Relaxed structures from a DFT study of H at the Σ9 (111)/(-1-15)[1-10] asymmetric tilt grain boundary in fcc Cu

They can include metastable forms and reference structures, such as a clean host or a free molecule. Learned potentials proposed many of the starting structures, and made any amorphous part.

A periodic cell (Cu216H), relaxed in r2SCAN with the first 36 atoms held:
217
Lattice="7.5851 0 0 0 13.1378 0 0 6.1468 25.0538" pbc="T T T"
Cu 1.896 10.55 0.314
Cu 4.425 10.55 0.314
Cu 6.953 10.55 0.314
Cu 0.632 3.901 0.611
Cu 3.16 3.901 0.611
Cu 5.689 3.901 0.611
Cu 0.632 8.397 0.719
Cu 3.16 8.397 0.719
Cu 5.689 8.397 0.719
Cu 0.632 12.744 0.746
Cu 3.16 12.744 0.746
Cu 5.689 12.744 0.746
Cu 1.896 1.789 0.836
Cu 4.425 1.789 0.836
Cu 6.953 1.789 0.836
Cu 1.896 6.117 0.781
Cu 4.425 6.117 0.781
Cu 6.953 6.117 0.781
Cu 0.632 15.671 23.063
Cu 3.16 15.671 23.063
Cu 5.689 15.671 23.063
Cu 1.896 9.427 23.231
Cu 4.425 9.427 23.231
Cu 6.953 9.427 23.231
Cu 0.632 18.055 23.549
Cu 3.16 18.055 23.549
Cu 5.689 18.055 23.549
Cu 0.632 11.553 23.761
Cu 3.16 11.553 23.761
Cu 5.689 11.553 23.761
Cu 0.632 7.413 23.896
Cu 3.16 7.413 23.896
Cu 5.689 7.413 23.896
Cu 1.896 13.727 23.872
Cu 4.425 13.727 23.872
Cu 6.953 13.727 23.872
Cu 0.636 9.901 2.62
Cu 3.165 9.901 2.62
Cu 5.693 9.901 2.621
Cu 1.9 12.032 2.738
Cu 4.428 12.033 2.738
Cu 6.956 12.033 2.738
Cu 0.636 1.086 2.832
Cu 3.164 1.086 2.831
Cu 5.693 1.086 2.832
Cu 1.902 3.298 2.789
Cu 4.43 3.299 2.789
Cu 6.958 3.298 2.789
Cu 0.636 5.446 2.809
Cu 3.164 5.446 2.81
Cu 5.693 5.446 2.81
Cu 1.901 7.666 2.761
Cu 4.429 7.666 2.761
Cu 6.957 7.666 2.761
Cu 1.906 9.153 4.743
Cu 4.434 9.153 4.744
Cu 6.963 9.152 4.742
Cu 0.641 6.94 4.82
Cu 3.17 6.94 4.821
Cu 5.698 6.941 4.821
Cu 0.64 11.321 4.774
Cu 3.17 11.321 4.775
Cu 5.697 11.321 4.775
Cu 1.905 13.511 4.835
Cu 4.434 13.512 4.834
Cu 6.962 13.511 4.835
Cu 0.642 2.57 4.866
Cu 3.171 2.57 4.865
Cu 5.699 2.57 4.865
Cu 1.905 4.742 4.888
Cu 4.433 4.743 4.888
Cu 6.962 4.742 4.887
Cu 0.643 8.418 6.829
Cu 3.171 8.419 6.83
Cu 5.7 8.419 6.83
Cu 1.908 10.597 6.831
Cu 4.435 10.596 6.837
Cu 6.963 10.597 6.831
Cu 0.644 12.797 6.845
Cu 3.173 12.798 6.843
Cu 5.7 12.798 6.843
Cu 1.908 1.846 6.922
Cu 4.436 1.846 6.922
Cu 6.965 1.846 6.922
Cu 1.907 6.22 6.9
Cu 4.435 6.222 6.902
Cu 6.963 6.22 6.9
Cu 0.642 4.01 6.977
Cu 3.171 4.01 6.976
Cu 5.699 4.009 6.975
Cu 1.915 12.091 8.842
Cu 4.442 12.092 8.844
Cu 6.968 12.091 8.842
Cu 1.914 7.716 8.911
Cu 4.44 7.72 8.913
Cu 6.967 7.716 8.911
Cu 0.648 9.87 8.902
Cu 3.177 9.868 8.914
Cu 5.704 9.869 8.914
Cu 0.646 5.499 8.963
Cu 3.177 5.496 8.962
Cu 5.702 5.496 8.961
Cu 0.648 14.271 8.956
Cu 3.177 14.272 8.956
Cu 5.705 14.273 8.956
Cu 1.911 3.26 9.103
Cu 4.44 3.26 9.101
Cu 6.969 3.261 9.103
Cu 0.652 11.405 10.82
Cu 3.182 11.396 10.83
Cu 5.708 11.397 10.83
Cu 0.651 7.034 10.945
Cu 3.191 7.044 10.946
Cu 5.697 7.044 10.945
Cu 1.913 4.77 11.004
Cu 4.441 4.76 11.005
Cu 6.969 4.77 11.004
Cu 1.915 13.574 10.954
Cu 4.443 13.572 10.954
Cu 6.971 13.574 10.954
Cu 1.948 9.285 11.085
Cu 4.447 9.282 11.131
Cu 6.946 9.286 11.084
Cu 0.649 15.757 11.432
Cu 3.176 15.754 11.429
Cu 5.707 15.755 11.431
H 0.655 8.631 12.141
Cu 1.914 11.862 12.822
Cu 4.442 11.866 12.823
Cu 6.971 11.862 12.822
Cu 0.644 5.559 12.916
Cu 3.171 5.574 12.909
Cu 5.701 5.574 12.909
Cu 1.941 7.762 13.049
Cu 4.436 7.772 13.033
Cu 6.931 7.764 13.048
Cu 1.918 14.351 13.223
Cu 4.446 14.354 13.221
Cu 6.974 14.351 13.223
Cu 1.91 3.604 13.714
Cu 4.435 3.611 13.707
Cu 6.96 3.605 13.714
Cu 0.65 9.934 13.725
Cu 3.186 9.912 13.664
Cu 5.698 9.911 13.663
Cu 0.65 12.699 14.702
Cu 3.179 12.706 14.703
Cu 5.705 12.706 14.703
Cu 1.904 6.114 14.889
Cu 4.433 6.114 14.887
Cu 6.963 6.114 14.889
Cu 0.647 15.109 15.261
Cu 3.177 15.113 15.261
Cu 5.703 15.113 15.262
Cu 1.919 8.499 15.378
Cu 4.443 8.502 15.364
Cu 6.966 8.499 15.377
Cu 1.912 10.895 15.823
Cu 4.438 10.897 15.823
Cu 6.963 10.895 15.823
Cu 0.639 4.312 15.934
Cu 3.168 4.316 15.935
Cu 5.696 4.317 15.935
Cu 1.91 13.413 16.701
Cu 4.438 13.413 16.704
Cu 6.966 13.413 16.702
Cu 0.643 6.87 16.859
Cu 3.173 6.87 16.859
Cu 5.697 6.871 16.858
Cu 0.644 9.272 17.395
Cu 3.175 9.272 17.395
Cu 5.698 9.273 17.394
Cu 1.906 15.813 17.351
Cu 4.434 15.814 17.352
Cu 6.962 15.813 17.351
Cu 0.64 11.656 17.927
Cu 3.167 11.655 17.927
Cu 5.698 11.655 17.927
Cu 1.903 5.095 18.008
Cu 4.431 5.094 18.011
Cu 6.959 5.095 18.008
Cu 0.642 14.149 18.754
Cu 3.17 14.149 18.755
Cu 5.699 14.149 18.755
Cu 1.906 7.612 18.902
Cu 4.434 7.612 18.905
Cu 6.962 7.612 18.902
Cu 1.902 9.991 19.446
Cu 4.43 9.991 19.447
Cu 6.958 9.991 19.445
Cu 0.638 16.569 19.406
Cu 3.166 16.569 19.407
Cu 5.695 16.569 19.407
Cu 1.901 12.395 19.958
Cu 4.43 12.394 19.956
Cu 6.958 12.395 19.957
Cu 0.635 5.824 20.055
Cu 3.163 5.824 20.055
Cu 5.692 5.824 20.055
Cu 1.902 14.94 20.826
Cu 4.431 14.941 20.825
Cu 6.96 14.941 20.825
Cu 0.637 8.379 21.034
Cu 3.165 8.379 21.036
Cu 5.694 8.38 21.036
Cu 0.631 10.771 21.463
Cu 3.159 10.771 21.464
Cu 5.688 10.771 21.464
Cu 1.897 17.269 21.503
Cu 4.426 17.269 21.503
Cu 6.954 17.27 21.503
Cu 0.637 13.17 21.905
Cu 3.166 13.171 21.904
Cu 5.694 13.171 21.904
Cu 1.897 6.521 22.045
Cu 4.425 6.521 22.044
Cu 6.954 6.521 22.045

A periodic cell (Cu216H), relaxed in r2SCAN with the first 36 atoms held:
217
Lattice="7.5851 0 0 0 13.1378 0 0 6.1468 25.0538" pbc="T T T"
Cu 1.896 10.55 0.314
Cu 4.425 10.55 0.314
Cu 6.953 10.55 0.314
Cu 0.632 3.901 0.611
Cu 3.16 3.901 0.611
Cu 5.689 3.901 0.611
Cu 0.632 8.397 0.719
Cu 3.16 8.397 0.719
Cu 5.689 8.397 0.719
Cu 0.632 12.744 0.746
Cu 3.16 12.744 0.746
Cu 5.689 12.744 0.746
Cu 1.896 1.789 0.836
Cu 4.425 1.789 0.836
Cu 6.953 1.789 0.836
Cu 1.896 6.117 0.781
Cu 4.425 6.117 0.781
Cu 6.953 6.117 0.781
Cu 0.632 15.671 23.063
Cu 3.16 15.671 23.063
Cu 5.689 15.671 23.063
Cu 1.896 9.427 23.231
Cu 4.425 9.427 23.231
Cu 6.953 9.427 23.231
Cu 0.632 18.055 23.549
Cu 3.16 18.055 23.549
Cu 5.689 18.055 23.549
Cu 0.632 11.553 23.761
Cu 3.16 11.553 23.761
Cu 5.689 11.553 23.761
Cu 0.632 7.413 23.896
Cu 3.16 7.413 23.896
Cu 5.689 7.413 23.896
Cu 1.896 13.727 23.872
Cu 4.425 13.727 23.872
Cu 6.953 13.727 23.872
Cu 0.636 9.898 2.623
Cu 3.165 9.898 2.623
Cu 5.693 9.898 2.623
Cu 1.9 12.029 2.743
Cu 4.428 12.029 2.743
Cu 6.956 12.029 2.743
Cu 0.636 1.079 2.836
Cu 3.164 1.079 2.836
Cu 5.693 1.079 2.836
Cu 1.902 3.291 2.789
Cu 4.43 3.291 2.789
Cu 6.959 3.291 2.789
Cu 0.636 5.441 2.805
Cu 3.165 5.441 2.804
Cu 5.694 5.441 2.805
Cu 1.901 7.664 2.76
Cu 4.429 7.664 2.76
Cu 6.957 7.664 2.761
Cu 1.906 9.148 4.745
Cu 4.434 9.148 4.745
Cu 6.963 9.149 4.747
Cu 0.642 6.936 4.816
Cu 3.17 6.936 4.816
Cu 5.699 6.936 4.816
Cu 0.641 11.314 4.785
Cu 3.169 11.315 4.785
Cu 5.698 11.314 4.785
Cu 1.906 13.5 4.847
Cu 4.434 13.5 4.847
Cu 6.962 13.501 4.848
Cu 0.643 2.559 4.866
Cu 3.171 2.559 4.866
Cu 5.7 2.559 4.866
Cu 1.906 4.736 4.878
Cu 4.434 4.736 4.878
Cu 6.963 4.735 4.88
Cu 0.643 8.411 6.83
Cu 3.171 8.41 6.829
Cu 5.7 8.411 6.829
Cu 1.907 10.585 6.845
Cu 4.435 10.585 6.845
Cu 6.964 10.587 6.848
Cu 1.908 1.83 6.927
Cu 4.436 1.831 6.927
Cu 6.965 1.832 6.927
Cu 1.906 6.212 6.891
Cu 4.435 6.212 6.89
Cu 6.963 6.213 6.889
Cu 0.644 12.783 6.868
Cu 3.172 12.783 6.868
Cu 5.701 12.783 6.868
Cu 0.644 4 6.961
Cu 3.171 4 6.959
Cu 5.698 4 6.96
Cu 0.646 5.487 8.944
Cu 3.175 5.486 8.945
Cu 5.705 5.487 8.944
Cu 1.912 7.704 8.906
Cu 4.441 7.704 8.906
Cu 6.969 7.705 8.906
Cu 3.176 9.85 8.925
Cu 0.648 9.851 8.925
Cu 5.705 9.851 8.925
Cu 1.913 12.06 8.875
Cu 4.443 12.061 8.875
Cu 6.97 12.066 8.881
Cu 0.647 14.256 8.972
Cu 3.177 14.254 8.974
Cu 5.708 14.256 8.972
Cu 1.911 3.252 9.076
Cu 4.442 3.252 9.076
Cu 6.969 3.255 9.073
Cu 0.651 7.03 10.934
Cu 3.179 7.034 10.932
Cu 5.708 7.029 10.934
Cu 0.651 11.346 10.879
Cu 3.182 11.348 10.877
Cu 5.712 11.346 10.879
Cu 6.969 4.748 10.984
Cu 1.911 4.752 10.982
Cu 4.441 4.752 10.982
Cu 1.909 13.517 10.962
Cu 4.452 13.518 10.962
Cu 6.973 13.529 10.974
Cu 1.919 9.242 11.113
Cu 4.449 9.243 11.112
Cu 6.976 9.238 11.111
Cu 3.179 15.708 11.294
Cu 0.639 15.724 11.363
Cu 5.717 15.726 11.367
Cu 0.642 5.558 12.887
Cu 3.171 5.572 12.884
Cu 5.7 5.558 12.887
Cu 1.915 11.87 12.871
Cu 4.441 11.87 12.872
Cu 6.971 11.868 12.874
Cu 1.904 7.736 13.013
Cu 4.438 7.736 13.013
Cu 6.963 7.733 13.014
Cu 1.885 14.362 13.221
Cu 4.472 14.362 13.222
Cu 6.972 14.376 13.223
H 3.172 15.634 13.175
Cu 0.648 9.861 13.56
Cu 3.177 9.86 13.562
Cu 5.705 9.861 13.561
Cu 6.964 3.615 13.726
Cu 1.888 3.646 13.769
Cu 4.458 3.646 13.768
Cu 0.651 12.747 14.728
Cu 3.177 12.736 14.732
Cu 5.704 12.747 14.727
Cu 1.905 6.099 14.869
Cu 4.431 6.099 14.87
Cu 6.96 6.104 14.871
Cu 1.916 8.5 15.323
Cu 4.443 8.499 15.323
Cu 6.973 8.503 15.324
Cu 0.639 15.132 15.29
Cu 3.176 15.127 15.307
Cu 5.713 15.132 15.291
Cu 1.906 10.889 15.766
Cu 4.438 10.888 15.764
Cu 6.965 10.896 15.758
Cu 0.637 4.33 15.963
Cu 3.168 4.34 15.983
Cu 5.697 4.33 15.964
Cu 1.908 13.429 16.724
Cu 4.439 13.429 16.724
Cu 6.966 13.427 16.728
Cu 0.644 6.877 16.831
Cu 3.171 6.878 16.832
Cu 5.699 6.877 16.831
Cu 0.643 9.276 17.355
Cu 3.173 9.277 17.356
Cu 5.702 9.276 17.354
Cu 1.903 15.828 17.376
Cu 4.436 15.828 17.376
Cu 6.962 15.826 17.379
Cu 0.64 11.649 17.901
Cu 5.695 11.649 17.9
Cu 3.168 11.65 17.899
Cu 1.901 5.118 18.028
Cu 4.432 5.118 18.028
Cu 6.959 5.115 18.021
Cu 0.642 14.156 18.772
Cu 3.17 14.156 18.772
Cu 5.697 14.156 18.772
Cu 1.906 7.618 18.879
Cu 4.435 7.618 18.879
Cu 6.963 7.616 18.878
Cu 1.902 9.989 19.423
Cu 4.43 9.99 19.423
Cu 6.958 9.99 19.422
Cu 0.638 16.582 19.422
Cu 3.166 16.582 19.421
Cu 5.695 16.582 19.422
Cu 1.901 12.387 19.944
Cu 4.429 12.387 19.944
Cu 6.957 12.387 19.943
Cu 0.634 5.841 20.063
Cu 3.164 5.843 20.064
Cu 5.694 5.841 20.063
Cu 1.903 14.946 20.837
Cu 4.431 14.946 20.837
Cu 6.96 14.946 20.836
Cu 0.637 8.379 21.016
Cu 3.166 8.379 21.019
Cu 5.694 8.378 21.016
Cu 0.63 10.766 21.455
Cu 3.159 10.766 21.455
Cu 5.688 10.765 21.455
Cu 1.898 17.278 21.508
Cu 4.425 17.278 21.508
Cu 6.954 17.278 21.508
Cu 0.637 13.164 21.898
Cu 3.166 13.164 21.899
Cu 5.694 13.164 21.898
Cu 1.896 6.53 22.049
Cu 4.426 6.53 22.049
Cu 6.954 6.531 22.05

A periodic cell (Cu216H), relaxed in r2SCAN with the first 36 atoms held:
217
Lattice="7.5851 0 0 0 13.1378 0 0 6.1468 25.0538" pbc="T T T"
Cu 1.896 10.55 0.314
Cu 4.425 10.55 0.314
Cu 6.953 10.55 0.314
Cu 0.632 3.901 0.611
Cu 3.16 3.901 0.611
Cu 5.689 3.901 0.611
Cu 0.632 8.397 0.719
Cu 3.16 8.397 0.719
Cu 5.689 8.397 0.719
Cu 0.632 12.744 0.746
Cu 3.16 12.744 0.746
Cu 5.689 12.744 0.746
Cu 1.896 1.789 0.836
Cu 4.425 1.789 0.836
Cu 6.953 1.789 0.836
Cu 1.896 6.117 0.781
Cu 4.425 6.117 0.781
Cu 6.953 6.117 0.781
Cu 0.632 15.671 23.063
Cu 3.16 15.671 23.063
Cu 5.689 15.671 23.063
Cu 1.896 9.427 23.231
Cu 4.425 9.427 23.231
Cu 6.953 9.427 23.231
Cu 0.632 18.055 23.549
Cu 3.16 18.055 23.549
Cu 5.689 18.055 23.549
Cu 0.632 11.553 23.761
Cu 3.16 11.553 23.761
Cu 5.689 11.553 23.761
Cu 0.632 7.413 23.896
Cu 3.16 7.413 23.896
Cu 5.689 7.413 23.896
Cu 1.896 13.727 23.872
Cu 4.425 13.727 23.872
Cu 6.953 13.727 23.872
Cu 0.635 9.899 2.62
Cu 3.163 9.899 2.62
Cu 5.692 9.899 2.62
Cu 1.899 12.03 2.737
Cu 4.428 12.031 2.737
Cu 6.955 12.031 2.738
Cu 0.635 1.084 2.832
Cu 3.163 1.083 2.832
Cu 5.692 1.084 2.833
Cu 1.901 3.295 2.79
Cu 4.43 3.296 2.789
Cu 6.958 3.296 2.789
Cu 0.636 5.443 2.809
Cu 3.164 5.443 2.809
Cu 5.692 5.444 2.81
Cu 1.899 7.664 2.761
Cu 4.428 7.664 2.762
Cu 6.956 7.664 2.762
Cu 1.904 9.149 4.742
Cu 4.433 9.149 4.743
Cu 6.961 9.149 4.743
Cu 0.64 6.936 4.82
Cu 3.168 6.936 4.821
Cu 5.697 6.937 4.822
Cu 0.639 11.318 4.773
Cu 3.168 11.318 4.773
Cu 5.696 11.318 4.774
Cu 1.904 13.507 4.837
Cu 4.431 13.508 4.836
Cu 6.962 13.508 4.836
Cu 0.641 2.565 4.866
Cu 3.169 2.565 4.866
Cu 5.698 2.566 4.865
Cu 1.904 4.739 4.888
Cu 4.432 4.739 4.888
Cu 6.961 4.739 4.888
Cu 0.641 8.412 6.829
Cu 3.169 8.412 6.829
Cu 5.697 8.413 6.832
Cu 1.904 10.591 6.828
Cu 4.433 10.592 6.83
Cu 6.961 10.592 6.83
Cu 0.642 12.791 6.848
Cu 3.17 12.791 6.848
Cu 5.699 12.794 6.844
Cu 1.906 1.839 6.923
Cu 4.434 1.84 6.923
Cu 6.962 1.841 6.923
Cu 1.903 6.214 6.903
Cu 4.432 6.214 6.902
Cu 6.961 6.214 6.902
Cu 0.64 4.003 6.975
Cu 3.168 4.003 6.975
Cu 5.697 4.005 6.975
Cu 1.911 12.079 8.849
Cu 4.445 12.082 8.846
Cu 6.962 12.083 8.846
Cu 1.909 7.707 8.913
Cu 4.439 7.709 8.915
Cu 6.966 7.708 8.915
Cu 0.641 9.861 8.901
Cu 3.178 9.861 8.9
Cu 5.701 9.862 8.907
Cu 0.644 5.486 8.963
Cu 3.173 5.486 8.962
Cu 5.701 5.489 8.964
Cu 0.646 14.264 8.958
Cu 3.175 14.264 8.958
Cu 5.703 14.266 8.959
Cu 1.909 3.252 9.102
Cu 4.438 3.254 9.1
Cu 6.966 3.254 9.101
Cu 0.638 11.385 10.822
Cu 3.192 11.384 10.822
Cu 5.708 11.369 10.845
Cu 1.91 4.756 11.006
Cu 4.438 4.755 11.006
Cu 6.966 4.755 11.006
Cu 0.646 7.036 10.951
Cu 3.181 7.036 10.951
Cu 5.706 7.035 10.951
Cu 1.918 9.231 11.031
Cu 1.913 13.56 10.954
Cu 4.442 13.558 10.957
Cu 6.968 13.558 10.958
Cu 4.456 9.253 11.096
Cu 6.964 9.251 11.094
Cu 0.646 15.745 11.421
Cu 3.175 15.745 11.421
Cu 5.703 15.742 11.42
H 1.906 10.145 12.583
Cu 1.911 11.892 12.829
Cu 4.448 11.876 12.835
Cu 6.96 11.878 12.835
Cu 0.64 5.573 12.908
Cu 3.169 5.573 12.909
Cu 5.697 5.571 12.909
Cu 1.905 7.762 13.03
Cu 4.433 7.762 13.028
Cu 6.96 7.762 13.029
Cu 1.914 14.351 13.223
Cu 4.442 14.358 13.222
Cu 6.971 14.359 13.223
Cu 5.703 9.887 13.611
Cu 1.905 3.607 13.705
Cu 4.432 3.612 13.709
Cu 6.962 3.613 13.711
Cu 0.618 9.903 13.703
Cu 3.2 9.904 13.702
Cu 0.646 12.718 14.715
Cu 3.177 12.718 14.715
Cu 5.704 12.722 14.717
Cu 1.902 6.115 14.885
Cu 4.431 6.114 14.885
Cu 6.958 6.114 14.885
Cu 0.646 15.123 15.264
Cu 3.174 15.122 15.264
Cu 5.703 15.121 15.263
Cu 1.913 8.493 15.378
Cu 4.444 8.501 15.357
Cu 6.967 8.501 15.358
Cu 1.908 10.902 15.839
Cu 4.436 10.896 15.809
Cu 6.963 10.896 15.808
Cu 0.638 4.322 15.939
Cu 3.165 4.321 15.937
Cu 5.694 4.319 15.936
Cu 1.909 13.421 16.711
Cu 4.436 13.422 16.711
Cu 6.965 13.421 16.712
Cu 0.64 6.871 16.855
Cu 3.172 6.871 16.855
Cu 5.698 6.875 16.85
Cu 0.639 9.274 17.388
Cu 3.175 9.274 17.388
Cu 5.699 9.274 17.386
Cu 1.904 15.819 17.355
Cu 4.432 15.819 17.355
Cu 6.961 15.819 17.355
Cu 0.636 11.658 17.927
Cu 3.17 11.658 17.928
Cu 5.696 11.654 17.918
Cu 1.901 5.099 18.012
Cu 4.431 5.099 18.012
Cu 6.956 5.099 18.012
Cu 0.641 14.154 18.76
Cu 3.169 14.154 18.761
Cu 5.697 14.154 18.76
Cu 1.904 7.615 18.897
Cu 4.433 7.614 18.898
Cu 6.96 7.614 18.898
Cu 1.901 9.992 19.441
Cu 4.43 9.992 19.442
Cu 6.956 9.992 19.442
Cu 0.636 16.573 19.41
Cu 3.166 16.573 19.41
Cu 5.693 16.572 19.411
Cu 1.9 12.395 19.956
Cu 4.43 12.395 19.955
Cu 6.956 12.395 19.955
Cu 0.635 5.829 20.056
Cu 3.163 5.829 20.056
Cu 5.691 5.829 20.056
Cu 1.903 14.943 20.829
Cu 4.43 14.943 20.83
Cu 6.959 14.943 20.83
Cu 0.636 8.38 21.031
Cu 3.165 8.38 21.031
Cu 5.693 8.38 21.032
Cu 0.63 10.77 21.462
Cu 3.159 10.77 21.462
Cu 5.687 10.771 21.462
Cu 1.897 17.272 21.504
Cu 4.425 17.273 21.505
Cu 6.953 17.273 21.503
Cu 0.637 13.17 21.904
Cu 3.166 13.169 21.904
Cu 5.694 13.17 21.904
Cu 1.897 6.524 22.045
Cu 4.425 6.524 22.046
Cu 6.953 6.524 22.046

A periodic cell (Cu216H), relaxed in r2SCAN with the first 36 atoms held:
217
Lattice="7.5851 0 0 0 13.1378 0 0 6.1468 25.0538" pbc="T T T"
Cu 1.896 10.55 0.314
Cu 4.425 10.55 0.314
Cu 6.953 10.55 0.314
Cu 0.632 3.901 0.611
Cu 3.16 3.901 0.611
Cu 5.689 3.901 0.611
Cu 0.632 8.397 0.719
Cu 3.16 8.397 0.719
Cu 5.689 8.397 0.719
Cu 0.632 12.744 0.746
Cu 3.16 12.744 0.746
Cu 5.689 12.744 0.746
Cu 1.896 1.789 0.836
Cu 4.425 1.789 0.836
Cu 6.953 1.789 0.836
Cu 1.896 6.117 0.781
Cu 4.425 6.117 0.781
Cu 6.953 6.117 0.781
Cu 0.632 15.671 23.063
Cu 3.16 15.671 23.063
Cu 5.689 15.671 23.063
Cu 1.896 9.427 23.231
Cu 4.425 9.427 23.231
Cu 6.953 9.427 23.231
Cu 0.632 18.055 23.549
Cu 3.16 18.055 23.549
Cu 5.689 18.055 23.549
Cu 0.632 11.553 23.761
Cu 3.16 11.553 23.761
Cu 5.689 11.553 23.761
Cu 0.632 7.413 23.896
Cu 3.16 7.413 23.896
Cu 5.689 7.413 23.896
Cu 1.896 13.727 23.872
Cu 4.425 13.727 23.872
Cu 6.953 13.727 23.872
Cu 0.636 9.893 2.624
Cu 3.164 9.893 2.624
Cu 5.693 9.893 2.624
Cu 1.9 12.022 2.743
Cu 4.428 12.022 2.743
Cu 6.956 12.022 2.743
Cu 0.636 1.071 2.838
Cu 3.164 1.071 2.838
Cu 5.692 1.071 2.838
Cu 1.901 3.283 2.791
Cu 4.43 3.283 2.791
Cu 6.958 3.283 2.791
Cu 0.636 5.434 2.803
Cu 3.164 5.434 2.803
Cu 5.693 5.434 2.803
Cu 1.901 7.659 2.759
Cu 4.429 7.658 2.759
Cu 6.957 7.659 2.759
Cu 1.905 9.139 4.744
Cu 4.433 9.139 4.743
Cu 6.962 9.139 4.744
Cu 0.641 6.925 4.813
Cu 3.169 6.924 4.812
Cu 5.698 6.925 4.812
Cu 0.64 11.305 4.786
Cu 3.169 11.305 4.786
Cu 5.697 11.305 4.786
Cu 0.642 2.545 4.87
Cu 3.17 2.545 4.87
Cu 5.699 2.545 4.87
Cu 1.905 4.723 4.877
Cu 4.433 4.723 4.877
Cu 6.962 4.723 4.877
Cu 1.905 13.487 4.853
Cu 4.433 13.487 4.853
Cu 6.962 13.488 4.853
Cu 0.642 8.398 6.824
Cu 3.17 8.398 6.823
Cu 5.699 8.398 6.823
Cu 1.906 10.575 6.847
Cu 4.434 10.574 6.847
Cu 6.963 10.574 6.847
Cu 1.907 1.812 6.935
Cu 4.435 1.811 6.934
Cu 6.964 1.812 6.935
Cu 1.905 6.196 6.885
Cu 4.433 6.196 6.884
Cu 6.962 6.197 6.886
Cu 0.643 12.765 6.879
Cu 3.171 12.764 6.879
Cu 5.7 12.764 6.879
Cu 0.641 3.98 6.959
Cu 3.17 3.98 6.958
Cu 5.698 3.981 6.958
Cu 0.645 5.459 8.937
Cu 3.174 5.459 8.937
Cu 5.702 5.46 8.937
Cu 1.911 7.686 8.894
Cu 4.439 7.685 8.891
Cu 6.967 7.686 8.895
Cu 0.646 9.839 8.919
Cu 3.175 9.839 8.919
Cu 5.703 9.839 8.919
Cu 1.912 12.042 8.899
Cu 4.441 12.044 8.897
Cu 6.969 12.043 8.899
Cu 0.648 14.232 8.981
Cu 3.176 14.232 8.981
Cu 5.704 14.232 8.981
Cu 1.911 3.226 9.082
Cu 4.439 3.225 9.08
Cu 6.967 3.226 9.083
Cu 0.65 6.992 10.913
Cu 3.182 6.992 10.913
Cu 5.704 6.991 10.913
Cu 0.653 11.319 10.912
Cu 3.182 11.322 10.907
Cu 5.709 11.321 10.907
Cu 1.912 4.725 10.979
Cu 4.439 4.723 10.977
Cu 6.968 4.725 10.98
Cu 1.915 13.515 10.982
Cu 4.443 13.516 10.981
Cu 6.971 13.516 10.981
Cu 1.922 9.201 11.074
Cu 4.446 9.203 11.075
Cu 6.973 9.201 11.074
Cu 0.648 15.716 11.399
Cu 3.177 15.716 11.401
Cu 5.705 15.716 11.401
Cu 0.642 5.531 12.88
Cu 3.173 5.53 12.881
Cu 5.695 5.529 12.881
Cu 1.915 11.884 12.901
Cu 4.442 11.882 12.896
Cu 6.969 11.885 12.901
Cu 1.913 7.692 12.978
Cu 4.435 7.704 12.988
Cu 6.958 7.691 12.977
Cu 1.918 14.382 13.225
Cu 4.445 14.377 13.227
Cu 6.973 14.383 13.225
Cu 0.647 9.815 13.359
Cu 5.697 9.834 13.449
Cu 3.182 9.836 13.456
Cu 1.906 3.616 13.737
Cu 4.434 3.612 13.735
Cu 6.963 3.618 13.739
Cu 0.649 12.794 14.735
Cu 3.181 12.781 14.737
Cu 5.703 12.781 14.737
Cu 1.901 6.107 14.857
Cu 4.431 6.109 14.86
Cu 6.96 6.106 14.856
Cu 1.948 8.506 15.278
Cu 4.442 8.523 15.287
Cu 6.934 8.506 15.277
Cu 0.647 15.158 15.284
Cu 3.176 15.152 15.283
Cu 5.703 15.152 15.283
H 0.644 9.734 15.491
Cu 4.437 10.904 15.734
Cu 1.939 10.939 15.754
Cu 6.936 10.938 15.755
Cu 0.639 4.345 15.96
Cu 3.167 4.344 15.957
Cu 5.694 4.344 15.958
Cu 1.91 13.445 16.733
Cu 4.439 13.449 16.735
Cu 6.968 13.444 16.733
Cu 0.641 6.878 16.817
Cu 3.169 6.891 16.816
Cu 5.7 6.892 16.817
Cu 0.645 9.283 17.35
Cu 3.185 9.284 17.347
Cu 5.69 9.284 17.346
Cu 1.906 15.839 17.373
Cu 4.435 15.841 17.374
Cu 6.962 15.839 17.373
Cu 0.641 11.67 17.913
Cu 3.17 11.657 17.898
Cu 5.695 11.656 17.897
Cu 1.903 5.124 18.018
Cu 4.43 5.131 18.015
Cu 6.957 5.125 18.019
Cu 0.643 14.17 18.777
Cu 3.171 14.168 18.775
Cu 5.699 14.168 18.776
Cu 1.904 7.626 18.863
Cu 4.433 7.623 18.872
Cu 6.962 7.626 18.864
Cu 1.902 9.996 19.415
Cu 4.43 9.994 19.423
Cu 6.959 9.996 19.415
Cu 0.638 16.593 19.42
Cu 3.168 16.592 19.419
Cu 5.694 16.593 19.42
Cu 1.903 12.395 19.946
Cu 4.43 12.392 19.941
Cu 6.957 12.394 19.946
Cu 0.635 5.853 20.058
Cu 3.162 5.851 20.059
Cu 5.693 5.852 20.059
Cu 1.905 14.954 20.838
Cu 4.432 14.953 20.839
Cu 6.96 14.953 20.838
Cu 0.637 8.382 21.014
Cu 3.164 8.381 21.012
Cu 5.695 8.382 21.011
Cu 0.63 10.768 21.453
Cu 3.157 10.767 21.454
Cu 5.688 10.767 21.453
Cu 1.897 17.284 21.507
Cu 4.425 17.286 21.506
Cu 6.954 17.284 21.507
Cu 0.638 13.169 21.898
Cu 3.167 13.167 21.898
Cu 5.694 13.168 21.898
Cu 1.897 6.534 22.048
Cu 4.425 6.535 22.048
Cu 6.954 6.534 22.048
